Relaxed surfaces of Ca2NiSi3 (Fddd)

Miller indices refer to the conventional cell with roughly a = 7.9 Å, b = 13.8 Å, c = 17.1 Å. A slab's termination, or an adsorbate's site, needn't be the most stable one. Unless it was free, the lattice is the bulk crystal's, which may come from another functional.

A (001) slab (16 Ca, 8 Ni and 24 Si atoms), relaxed in PBEsol:
48
Lattice="7.9309 0 0 3.9728 6.8641 0 0 0 32.1175" pbc="T T F"
Ca 0 0 7.892
Ca 1.986 3.432 7.89
Ni 8.013 2.242 9.627
Ni 3.891 4.622 9.627
Si 2.026 1.121 9.666
Si 6.02 1.243 9.666
Si 4.018 2.397 9.665
Si 7.886 4.467 9.665
Si 5.883 5.621 9.666
Si 9.878 5.744 9.666
Ca 0 0 11.807
Ca 3.965 0 11.817
Ca 1.986 3.432 11.811
Ca 5.952 3.432 11.824
Ni 1.983 1.142 13.922
Si 5.951 1.074 13.914
Si 3.903 2.253 13.927
Si 7.997 2.251 13.943
Si 3.907 4.613 13.943
Si 8.001 4.611 13.927
Ni 9.92 5.722 13.922
Si 5.952 5.79 13.914
Ca 0 0 16.063
Ca 3.965 0 16.055
Ca 1.986 3.432 16.066
Ca 5.952 3.432 16.052
Si 1.986 1.074 18.204
Ni 5.949 1.142 18.196
Si 4.031 2.251 18.174
Si 7.868 2.253 18.19
Si 4.035 4.611 18.19
Si 7.872 4.613 18.174
Ni 5.955 5.722 18.196
Si 9.918 5.79 18.204
Ca 0 0 20.3
Ca 3.965 0 20.31
Ca 1.986 3.432 20.294
Ca 5.952 3.432 20.306
Si 5.991 1.121 22.452
Si 2.055 1.243 22.451
Ni 4.047 2.242 22.491
Si 7.983 2.397 22.452
Si 3.92 4.467 22.452
Ni 7.856 4.622 22.491
Si 9.849 5.621 22.451
Si 5.912 5.744 22.452
Ca 3.965 0 24.226
Ca 5.952 3.432 24.228

A (001) slab (16 Ca, 8 Ni and 24 Si atoms), relaxed in PBEsol with the first 24 atoms held:
48
Lattice="7.9309 0 0 3.9728 6.8641 0 0 0 29.9914" pbc="T T F"
Si 1.923 1.182 11.782
Si 6.016 1.183 11.797
Ni 7.936 2.29 11.797
Si 3.966 2.36 11.812
Si 7.938 4.504 11.812
Ni 3.968 4.575 11.797
Si 5.887 5.682 11.797
Si 9.981 5.682 11.782
Ca 0 0 13.927
Ca 3.965 0 13.927
Ca 1.986 3.432 13.938
Ca 5.952 3.432 13.938
Ni 1.981 1.142 16.068
Si 5.952 1.072 16.053
Si 3.901 2.249 16.068
Si 7.995 2.25 16.084
Si 3.909 4.614 16.084
Si 8.003 4.615 16.068
Ni 9.922 5.722 16.068
Si 5.952 5.792 16.053
Ca 0 0 18.21
Ca 3.965 0 18.198
Ca 1.986 3.432 18.21
Ca 5.952 3.432 18.199
Si 2.043 1.174 7.468
Si 5.891 1.176 7.469
Si 7.932 2.349 7.463
Si 3.972 4.515 7.463
Si 6.013 5.688 7.469
Si 9.861 5.69 7.468
Ni 3.967 2.291 7.683
Ni 7.937 4.573 7.683
Ca 3.965 0 9.63
Ca 1.986 3.432 9.623
Ca 5.952 3.432 9.628
Ca 0 0 9.699
Si 1.985 1.082 20.342
Si 4.022 2.257 20.315
Si 7.879 2.258 20.314
Si 4.025 4.606 20.314
Si 7.882 4.607 20.315
Si 9.919 5.782 20.342
Ni 5.949 1.146 20.446
Ni 5.954 5.718 20.446
Ca 1.986 3.432 22.234
Ca 0 0 22.267
Ca 3.965 0 22.27
Ca 5.952 3.432 22.258

A (011) slab (16 Ca, 8 Ni and 24 Si atoms), relaxed in PBEsol:
48
Lattice="7.9236 0 0 0 10.963 0 0 0 23.9092" pbc="T T F"
Si 5.888 5.472 7.639
Si 0.055 10.953 7.639
Si 3.91 0.022 7.662
Si 2.033 5.504 7.662
Ca 0.005 3.134 7.945
Ca 5.938 8.616 7.945
Ca 3.958 3.121 7.965
Ca 1.984 8.603 7.965
Ni 1.976 0.747 8.312
Ni 3.967 6.229 8.312
Si 5.954 0.814 8.379
Si 7.913 6.295 8.379
Si 1.983 2.056 10.076
Ni 5.942 2.198 10.122
Si 3.96 7.538 10.076
Ni 0 7.679 10.122
Ca 1.97 5.201 10.663
Ca 5.951 5.214 10.659
Ca 3.973 10.682 10.663
Ca 7.915 10.696 10.659
Si 4.02 2.78 11.043
Si 7.865 2.811 11.018
Si 1.923 8.262 11.043
Si 6.001 8.293 11.018
Si 7.865 4.243 12.891
Si 4.02 4.274 12.866
Si 6.001 9.725 12.891
Si 1.923 9.756 12.866
Ca 1.97 1.854 13.246
Ca 3.973 7.335 13.246
Ca 5.951 1.841 13.25
Ca 7.915 7.322 13.25
Ni 5.942 4.857 13.788
Si 1.983 4.998 13.833
Ni 0 10.338 13.788
Si 3.96 10.48 13.833
Si 7.913 0.76 15.53
Si 5.954 6.241 15.53
Ni 3.967 0.826 15.597
Ni 1.976 6.307 15.597
Ca 3.958 3.934 15.945
Ca 1.984 9.415 15.945
Ca 0.005 3.92 15.964
Ca 5.938 9.402 15.964
Si 2.033 1.551 16.247
Si 3.91 7.032 16.247
Si 5.888 1.583 16.27
Si 0.055 7.064 16.27

A (113) slab (24 Ca, 12 Ni and 36 Si atoms), relaxed in PBEsol with the first 28 atoms held:
72
Lattice="7.9309 0 0 -1.9937 13.3789 0 0 0 27.9785" pbc="T T F"
Si -0.079 11.562 11.69
Si 4.015 11.571 11.702
Ca 1.979 1.274 11.893
Ca 5.945 1.281 11.902
Si 1.915 4.363 12.093
Si 6.009 4.372 12.105
Ni -0.002 3.52 12.812
Si 3.958 3.476 12.869
Ca -0.007 6.643 12.989
Ca 3.958 6.643 12.989
Si 4.023 9.741 13.201
Si -0.071 9.752 13.212
Si 1.972 8.825 13.941
Ni 5.942 8.889 13.907
Ca 1.972 12.012 14.085
Ca 5.937 12.019 14.093
Si 0 1.826 14.237
Ni 3.96 1.762 14.271
Si 2.043 0.9 14.966
Si 5.88 0.91 14.977
Ca 1.979 4.009 15.189
Ca 5.945 4.009 15.189
Si 5.944 7.175 15.309
Ni 1.974 7.131 15.366
Si 0.057 6.288 16.085
Si 3.894 6.279 16.073
Ca -0.007 9.378 16.285
Ca 3.958 9.37 16.276
Ca 1.976 6.842 7.67
Ca 5.935 6.849 7.668
Si 2.039 9.782 7.883
Si 5.872 9.799 7.883
Si -0.01 8.825 8.438
Ni 3.959 8.805 8.372
Ca -0.007 11.96 8.595
Ca 3.945 11.974 8.617
Si 2.036 1.681 8.91
Si 5.89 1.68 8.91
Si -0.002 0.716 9.48
Ni 3.963 0.793 9.46
Ni -0.008 6.944 9.711
Ca -0.004 3.821 9.758
Ca 3.96 3.853 9.796
Si 3.956 7.081 9.816
Si 1.896 6.171 10.566
Si 6.018 6.154 10.551
Ca 1.971 9.281 10.854
Ca 5.942 9.27 10.854
Ni 5.935 12.36 10.909
Si 1.97 12.463 10.881
Si 3.905 12.434 16.458
Si 0.065 12.451 16.465
Ca -0.023 1.327 17.265
Ca 3.994 1.385 17.311
Si 5.963 11.572 17.307
Ni 1.983 11.673 17.254
Si -0.018 4.511 17.612
Si 3.816 4.498 17.732
Si 5.887 3.58 18.317
Ni 1.849 3.633 18.391
Ca 5.92 6.797 18.447
Ca 1.955 6.799 18.481
Si 1.986 9.948 18.686
Ni 5.939 9.921 18.769
Si 4.017 8.993 19.264
Si -0.063 9.059 19.276
Ca 3.98 12.048 19.496
Ca 0.116 12.183 19.507
Ni 6.156 1.94 19.723
Si 2.505 2.112 19.849
Si 0.283 2.707 19.84
Si 4.303 0.88 20.363

A (012) slab (24 Ca, 12 Ni and 36 Si atoms), relaxed in PBEsol:
72
Lattice="7.9236 0 0 3.9618 16.1801 0 0 0 27.7259" pbc="T T F"
Ca 8.054 7.489 7.714
Si 7.876 4.63 8.335
Si 3.838 5.051 8.283
Si 5.92 5.86 8.737
Ni 1.858 5.658 8.797
Ca 5.883 2.696 9.341
Ca 1.96 2.691 9.37
Ca 5.927 10.625 9.535
Si 2.081 7.583 9.864
Ni 6.006 7.811 9.851
Si 5.973 15.826 10.057
Si 9.837 15.887 10.089
Si 7.96 8.698 10.425
Ni 3.933 0.617 10.455
Si 7.92 0.695 10.527
Si 4.05 8.641 10.511
Ca 3.982 5.622 11.221
Ca 7.905 5.659 11.2
Ca 3.938 13.805 11.202
Ca 7.938 13.803 11.23
Si 3.951 2.459 11.681
Ni 7.912 2.615 11.674
Si 3.994 10.683 11.722
Si 7.891 10.706 11.717
Ni 5.939 11.664 12.226
Si 5.986 3.49 12.319
Si 1.917 3.468 12.35
Si 9.912 11.696 12.384
Ca 1.973 0.473 13.001
Ca 5.956 0.49 13.016
Ca 5.955 8.561 12.957
Ca 9.907 8.57 12.959
Si 1.921 5.516 13.541
Si 5.946 13.499 13.507
Ni 9.907 13.588 13.543
Si 5.996 5.498 13.58
Si 3.908 14.531 14.146
Ni 7.921 6.441 14.183
Si 3.958 6.53 14.218
Si 7.984 14.512 14.185
Ca 3.969 3.375 14.725
Ca 7.911 3.358 14.71
Ca 3.949 11.468 14.769
Ca 7.921 11.459 14.767
Si 7.917 8.332 15.342
Si 4.025 0.38 15.375
Si 7.881 0.358 15.407
Ni 3.966 8.365 15.5
Si 1.992 1.39 16.045
Si 5.911 9.346 16.004
Si 9.937 9.323 16.009
Ni 5.954 1.234 16.052
Ca 1.967 6.225 16.496
Ca 5.967 6.224 16.524
Ca 5.923 14.407 16.504
Ca 9.923 14.37 16.526
Si 5.946 3.153 17.199
Si 5.855 11.388 17.214
Ni 2.009 3.232 17.271
Si 9.868 11.331 17.3
Si 7.991 4.141 17.637
Si 3.931 4.202 17.669
Ni 3.899 12.218 17.875
Si 7.824 12.445 17.862
Ca 3.978 9.404 18.191
Ca 3.983 1.158 18.356
Ca 7.983 1.152 18.385
Ni 8.047 14.37 18.929
Si 3.985 14.169 18.989
Si 6.067 14.978 19.443
Si 9.952 15.399 19.39
Ca 9.774 12.539 20.012
